Relaxed structures: Fm-3m TiN(100) on Fm-3m Cu(110)

6 cells of TiN(100) on 6 of Cu(110), with [011] along [1-1-1]; the film is strained by +3.3% and −2.6% in the plane and +0.0% along its normal. The learned potential PET-MAD placed the film on the substrate, for up to three pairs of terminations. DFT then relaxed up to 6 Å on each side of the interface, with the rest of the substrate held and the rest of the film rigid, and the same atoms of each slab alone.

The interface (60 Cu, 36 N and 36 Ti atoms), relaxed in r2SCAN+rVV10:
132
Lattice="5.0479 3.5694 0 -5.0479 7.1388 0 0 0 38.4" pbc="T T F"
Cu -1.258 1.783 7.278
Cu 1.266 1.783 7.278
Cu -3.782 5.352 7.278
Cu -1.258 5.352 7.278
Cu 1.266 5.352 7.278
Cu -1.258 8.921 7.278
Cu -2.52 3.568 8.413
Cu 0.004 3.568 8.413
Cu 2.528 3.568 8.413
Cu -5.044 7.137 8.413
Cu -2.52 7.137 8.413
Cu 0.004 7.137 8.413
Cu -1.257 1.785 9.71
Cu 1.267 1.785 9.71
Cu -3.781 5.354 9.71
Cu -1.257 5.354 9.71
Cu 1.267 5.354 9.71
Cu -1.257 8.924 9.71
Cu 0.001 0 10.945
Cu -2.523 3.569 10.945
Cu 0.001 3.569 10.945
Cu 2.525 3.569 10.945
Cu -2.523 7.139 10.945
Cu 0.001 7.139 10.945
Cu -1.262 1.785 12.184
Cu 1.262 1.785 12.184
Cu -3.786 5.354 12.184
Cu -1.262 5.354 12.184
Cu 1.262 5.354 12.184
Cu -1.262 8.924 12.184
Cu 0.002 3.575 13.406
Cu -2.525 7.133 13.406
Cu 2.524 3.579 13.455
Cu -0.001 7.146 13.457
Cu 2.526 7.131 13.457
Cu 0.001 10.698 13.455
Cu 1.263 1.785 14.654
Cu 3.792 5.343 14.697
Cu -1.261 5.354 14.677
Cu 1.264 5.372 14.717
Cu -1.267 8.934 14.696
Cu 1.261 8.905 14.717
Cu -0.007 3.578 15.842
Cu -2.516 7.13 15.84
Cu -2.516 3.579 15.989
Cu 2.502 3.586 15.982
Cu -5.024 7.12 15.982
Cu -0.007 7.127 15.989
Cu 1.262 1.784 17.116
Cu 3.739 5.303 17.204
Cu -1.261 5.353 17.21
Cu -1.213 8.971 17.203
Cu 1.289 5.424 17.316
Cu 1.237 8.851 17.317
Cu 0.046 3.575 18.185
Cu -2.568 7.132 18.182
Cu 0.021 0.253 18.544
Cu 2.506 3.311 18.544
Cu -2.367 3.531 18.513
Cu -0.155 7.174 18.515
N 0.012 0.882 20.538
N 2.52 2.674 20.538
N -1.71 3.268 20.509
N -0.805 7.426 20.509
Ti 0.445 2.972 20.608
Ti 2.949 4.808 20.619
Ti -1.258 5.347 20.565
Ti -2.96 7.722 20.608
Ti -0.416 9.456 20.618
N 0.851 5.059 20.655
N -3.367 5.636 20.655
Ti 1.266 7.131 20.695
N 2.954 4.754 22.649
N -1.258 5.347 22.639
N -0.421 9.509 22.649
Ti 0.009 0.879 22.675
Ti 2.523 2.676 22.675
N 0.425 2.967 22.651
Ti -1.665 3.276 22.688
Ti 0.84 5.039 22.696
Ti -3.356 5.655 22.696
N 1.266 7.132 22.695
Ti -0.85 7.418 22.688
N -2.94 7.726 22.651
N 0.005 0.886 24.793
N 2.529 2.67 24.793
Ti 0.425 2.966 24.769
N -1.677 3.265 24.799
Ti 2.95 4.75 24.764
N 0.846 5.05 24.811
Ti -1.257 5.347 24.771
N -3.361 5.645 24.811
Ti 1.267 7.132 24.775
N -0.837 7.43 24.799
Ti -2.939 7.729 24.769
Ti -0.417 9.514 24.764
Ti 0.004 0.886 26.907
Ti 2.528 2.67 26.907
N 0.427 2.968 26.879
Ti -1.679 3.265 26.907
N 2.951 4.753 26.879
Ti 0.845 5.05 26.907
N -1.256 5.347 26.879
Ti -3.361 5.645 26.907
N 1.268 7.132 26.879
Ti -0.837 7.43 26.907
N -2.938 7.727 26.879
N -0.414 9.512 26.879
N 0.006 0.884 29.005
N 2.53 2.669 29.005
Ti 0.425 2.966 28.986
N -1.677 3.264 29.005
Ti 2.949 4.751 28.986
N 0.847 5.048 29.005
Ti -1.258 5.346 28.986
N -3.36 5.643 29.005
Ti 1.266 7.13 28.986
N -0.836 7.428 29.005
Ti -2.94 7.725 28.986
Ti -0.416 9.51 28.986
Ti 0.006 0.883 30.982
Ti 2.53 2.668 30.982
Ti -1.677 3.263 30.982
Ti 0.847 5.047 30.982
Ti -3.359 5.642 30.982
Ti -0.835 7.427 30.982
N 0.428 2.968 31.158
N 2.952 4.753 31.158
N -1.254 5.348 31.158
N 1.27 7.133 31.158
N -2.937 7.727 31.158
N -0.413 9.512 31.158

The strained slab of Fm-3m TiN(100) alone (36 N and 36 Ti atoms), relaxed in r2SCAN+rVV10:
72
Lattice="5.0479 3.5694 0 -5.0479 7.1388 0 0 0 24" pbc="T T F"
N 0.007 0.886 6.688
N 2.531 2.671 6.688
N -1.675 3.265 6.688
N 0.848 5.05 6.688
N -3.358 5.645 6.688
N -0.834 7.43 6.688
Ti 0.428 2.968 6.854
Ti 2.952 4.753 6.854
Ti -1.255 5.348 6.854
Ti 1.269 7.132 6.854
Ti -2.938 7.727 6.854
Ti -0.414 9.511 6.854
N 0.428 2.968 8.826
N 2.952 4.753 8.826
N -1.255 5.348 8.826
N 1.269 7.133 8.826
N -2.937 7.727 8.826
N -0.413 9.512 8.826
Ti 0.007 0.886 8.866
Ti 2.531 2.671 8.866
Ti -1.675 3.266 8.866
Ti 0.849 5.051 8.866
Ti -3.358 5.645 8.866
Ti -0.834 7.43 8.866
Ti 0.428 2.968 10.917
Ti 2.952 4.753 10.917
Ti -1.255 5.348 10.917
Ti 1.269 7.133 10.917
Ti -2.937 7.728 10.917
Ti -0.413 9.512 10.917
N 0.008 0.886 10.972
N 2.531 2.671 10.972
N -1.675 3.266 10.972
N 0.849 5.051 10.972
N -3.358 5.646 10.972
N -0.834 7.43 10.972
N 0.429 2.969 13.042
N 2.953 4.753 13.042
N -1.253 5.348 13.042
N 1.271 7.133 13.042
N -2.936 7.728 13.042
N -0.412 9.513 13.042
Ti 0.006 0.887 13.07
Ti 2.53 2.671 13.07
Ti -1.676 3.266 13.07
Ti 0.848 5.051 13.07
Ti -3.359 5.646 13.07
Ti -0.835 7.431 13.07
Ti 0.427 2.967 15.149
Ti 2.951 4.752 15.149
Ti -1.256 5.346 15.149
Ti 1.268 7.131 15.149
Ti -2.938 7.726 15.149
Ti -0.414 9.511 15.149
N 0.008 0.885 15.168
N 2.532 2.67 15.168
N -1.675 3.265 15.168
N 0.849 5.049 15.168
N -3.357 5.644 15.168
N -0.833 7.429 15.168
Ti 0.008 0.884 17.145
Ti 2.532 2.669 17.145
Ti -1.674 3.264 17.145
Ti 0.85 5.048 17.145
Ti -3.357 5.643 17.145
Ti -0.833 7.428 17.145
N 0.431 2.969 17.32
N 2.955 4.754 17.32
N -1.252 5.349 17.32
N 1.272 7.133 17.32
N -2.935 7.728 17.32
N -0.411 9.513 17.32
